Relaxed structures from a DFT study of gaseous Zn(NEt2)2; name: bis(diethylamido)zinc

They can include metastable forms and fragments. An ion may have rearranged or come apart. Learned potentials proposed many of the starting structures.

The neutral form of Zn(NEt2)2 (8 C, 20 H, 2 N and 1 Zn atoms, singlet), relaxed in ωB97X-D3(BJ):
31
pbc="F F F"
Zn -0.001 0 0.001
C 0.399 1.462 -2.593
C -0.771 0.496 -2.72
N -1.006 -0.23 -1.492
C -2.11 -1.161 -1.565
C -2.312 -1.904 -0.252
H 0.212 2.206 -1.8
H 1.331 0.923 -2.346
H 0.571 2.012 -3.531
H -1.679 1.064 -3.016
H -0.571 -0.207 -3.557
H -3.05 -0.63 -1.829
H -1.944 -1.9 -2.377
H -3.154 -2.61 -0.314
H -2.528 -1.2 0.571
H -1.411 -2.482 0.018
C 2.447 -1.596 0.703
C 2.176 -0.562 1.787
N 1.003 0.231 1.494
C 0.705 1.227 2.498
C -0.534 2.038 2.141
H 1.597 -2.292 0.6
H 3.342 -2.195 0.933
H 2.613 -1.11 -0.274
H 2.061 -1.081 2.763
H 3.07 0.09 1.897
H 1.565 1.919 2.629
H 0.551 0.748 3.489
H -0.755 2.795 2.909
H -1.42 1.386 2.05
H -0.397 2.567 1.182

The cation of Zn(NEt2)2 (8 C, 20 H, 2 N and 1 Zn atoms, charge +1, doublet), relaxed in ωB97X-D3(BJ):
31
pbc="F F F"
Zn -0.037 -0.015 -0.067
C -0.214 1.889 -2.317
C -0.918 0.595 -2.695
N -0.887 -0.358 -1.599
C -1.592 -1.607 -1.828
C -1.432 -2.553 -0.649
H -0.742 2.398 -1.492
H 0.834 1.694 -2.015
H -0.175 2.593 -3.16
H -1.965 0.815 -2.975
H -0.438 0.157 -3.59
H -2.666 -1.407 -2.004
H -1.209 -2.095 -2.745
H -2.015 -3.475 -0.783
H -1.794 -2.082 0.286
H -0.377 -2.85 -0.522
C -0.131 2.61 1.533
C 0.634 1.568 2.329
N 0.877 0.354 1.581
C 1.843 -0.57 2.135
C 1.8 -1.936 1.474
H 0.445 2.946 0.657
H -0.331 3.492 2.157
H -1.109 2.222 1.198
H 1.603 1.953 2.697
H 0.072 1.265 3.237
H 1.685 -0.629 3.227
H 2.837 -0.093 2.005
H 2.58 -2.585 1.895
H 1.99 -1.865 0.389
H 0.83 -2.43 1.641

The anion of Zn(NEt2)2 (8 C, 20 H, 2 N and 1 Zn atoms, charge -1, doublet), relaxed in ωB97X-D3(BJ):
31
pbc="F F F"
Zn 0.262 1.009 -0.14
C 0.814 -0.57 3.042
C -0.293 -0.828 2.004
N -0.823 0.343 1.347
C -1.57 1.198 2.232
C -2.466 2.162 1.458
H 0.456 0.074 3.863
H 1.668 -0.062 2.565
H 1.177 -1.515 3.488
H 0.118 -1.504 1.233
H -1.113 -1.392 2.514
H -2.212 0.578 2.903
H -0.935 1.804 2.924
H -3.175 1.601 0.826
H -1.855 2.795 0.793
H -3.037 2.822 2.136
C -1.189 -0.884 -2.829
C -0.262 -1.355 -1.694
N 0.801 -0.448 -1.332
C 1.797 -0.305 -2.362
C 3.093 0.286 -1.811
H -0.63 -0.718 -3.765
H -1.982 -1.626 -3.036
H -1.67 0.069 -2.551
H 0.16 -2.348 -1.99
H -0.886 -1.535 -0.801
H 1.473 0.328 -3.225
H 2.024 -1.303 -2.808
H 3.857 0.401 -2.601
H 3.498 -0.358 -1.013
H 2.898 1.279 -1.372
